Relaxed structures: Fm-3m Li2S(111) on R-3m KHoS2(0001)

2 cells of Li2S(111) on 2 of KHoS2(0001), with [10-1] along [11-20]; the film is strained by −0.1% and −0.1% in the plane and +0.1% along its normal. The learned potential PET-MAD placed the film on the substrate, for up to three pairs of terminations. DFT then relaxed up to 6 Å on each side of the interface, with the rest of the substrate held and the rest of the film rigid, and the same atoms of each slab alone.

The interface (6 Ho, 6 K, 24 Li and 24 S atoms), relaxed in r2SCAN+rVV10:
60
Lattice="-1.9998 3.4637 0 -5.9993 -3.4637 0 0 0 53.76" pbc="T T F"
K -4.024 -0.015 6.637
S -5.997 -1.152 8.522
S -2.006 -1.157 8.487
Ho -4.02 -2.32 10.018
Ho -1.986 1.16 9.976
S -3.986 0.01 11.497
S -0.015 -0.007 11.498
K -5.999 -1.155 13.632
K -2 -1.155 13.632
S -4 -2.309 15.793
S -2 1.155 15.793
Ho -4 0 17.268
Ho 0 0 17.268
S -5.999 -1.155 18.743
S -2 -1.155 18.743
K -4 -2.309 20.904
K -2 1.155 20.904
S -0.017 -0.005 23.043
S -3.98 0.015 23.075
Ho -6.014 -1.158 24.514
Ho -1.985 -1.142 24.557
S -4.03 -2.321 25.934
S -1.967 1.179 26.081
K -4.098 -0.048 27.805
Li -1.56 1.421 28.628
Li -3.948 -2.26 29.918
S -1.915 -1.086 30.004
S -5.915 -1.086 30.178
Li -0.029 0.003 30.927
Li -3.708 0.189 30.964
Li -5.905 -1.078 32.578
Li -1.904 -1.077 32.57
S -5.91 -3.39 33.401
S -3.894 0.083 33.391
Li -3.902 -2.23 34.221
Li -1.902 1.233 34.221
Li -5.902 -3.385 35.857
Li -3.902 0.079 35.857
S -3.902 -2.23 36.675
S -1.902 1.233 36.675
Li -5.902 -1.076 37.493
Li -1.902 -1.076 37.493
Li -3.902 -2.23 39.128
Li -1.902 1.233 39.128
S -5.902 -1.076 39.946
S -1.902 -1.076 39.946
Li -5.902 -3.385 40.764
Li -3.902 0.079 40.764
Li -5.902 -1.076 42.4
Li -1.902 -1.076 42.4
S -5.904 -3.386 43.201
S -3.905 0.078 43.201
Li -3.906 -2.233 44.029
Li -1.906 1.231 44.029
Li -5.899 -3.382 45.64
Li -3.899 0.082 45.64
S -3.904 -2.231 46.495
S -1.904 1.233 46.495
Li -5.905 -1.077 47.16
Li -1.906 -1.077 47.16

The strained slab of Fm-3m Li2S(111) alone (24 Li and 12 S atoms), relaxed in r2SCAN+rVV10:
36
Lattice="-1.9998 3.4637 0 -5.9993 -3.4637 0 0 0 30.72" pbc="T T F"
Li -3.901 -2.223 6.516
Li -1.896 1.241 6.516
S -5.896 -1.066 7.177
S -1.898 -1.066 7.178
Li -5.897 -3.375 8.027
Li -3.895 0.091 8.023
Li -5.894 -1.065 9.636
Li -1.897 -1.066 9.638
S -5.896 -3.375 10.464
S -3.897 0.089 10.465
Li -3.898 -2.221 11.265
Li -1.898 1.243 11.265
Li -5.898 -3.375 12.901
Li -3.898 0.089 12.901
S -3.898 -2.221 13.719
S -1.898 1.243 13.719
Li -5.898 -1.066 14.536
Li -1.898 -1.066 14.536
Li -3.898 -2.221 16.172
Li -1.898 1.243 16.172
S -5.898 -1.066 16.99
S -1.898 -1.066 16.99
Li -5.898 -3.375 17.808
Li -3.898 0.089 17.808
Li -5.898 -1.066 19.444
Li -1.898 -1.066 19.444
S -5.901 -3.376 20.245
S -3.901 0.088 20.245
Li -3.902 -2.223 21.073
Li -1.902 1.241 21.073
Li -5.895 -3.372 22.684
Li -3.895 0.092 22.684
S -3.9 -2.221 23.539
S -1.9 1.243 23.539
Li -5.901 -1.067 24.204
Li -1.902 -1.067 24.204
